Relaxed crystal structures

MnTcO3 (C2/c), relaxed in r2SCAN+U:
{"group": "C2/c", "cell": {"a": 5.992, "b": 8.414, "c": 5.391, "beta": 116.71}, "sites": [["Tc", "4e", 0, 0.0963, 0.25], ["Mn", "4e", 0, 0.707, 0.25], ["O", "4d", 0.25, 0.25, 0.5], ["O", "8f", 0.1835, 0.0867, 0.0108]]}

MnFeO3 (C2/c), relaxed in r2SCAN+U:
{"group": "C2/c", "cell": {"a": 5.564, "b": 8.395, "c": 5.325, "beta": 116.95}, "sites": [["Fe", "4e", 0, 0.1015, 0.25], ["Mn", "4e", 0, 0.734, 0.25], ["O", "4d", 0.25, 0.25, 0.5], ["O", "8f", 0.2038, 0.0989, 0.0081]]}

Sr2Mn2O5 (Fmm2), relaxed in r2SCAN+U:
{"group": "Fmm2", "cell": {"a": 7.719, "b": 8.05, "c": 7.512}, "sites": [["Sr", "8d", 0.2456, 0, 0], ["Mn", "8c", 0, 0.235, 0.2466], ["O", "4a", 0, 0, 0.2942], ["O", "8b", 0.25, 0.25, 0.2399], ["O", "8c", 0, 0.2068, 0.9907]]}

Ra2Mn2O5 (I4/mmm), relaxed in r2SCAN:
{"group": "I4/mmm", "cell": {"a": 5.51, "c": 8.676}, "sites": [["Ra", "4c", 0, 0.5, 0], ["Mn", "4e", 0, 0, 0.2295], ["O", "2a", 0, 0, 0], ["O", "8f", 0.25, 0.25, 0.25]]}
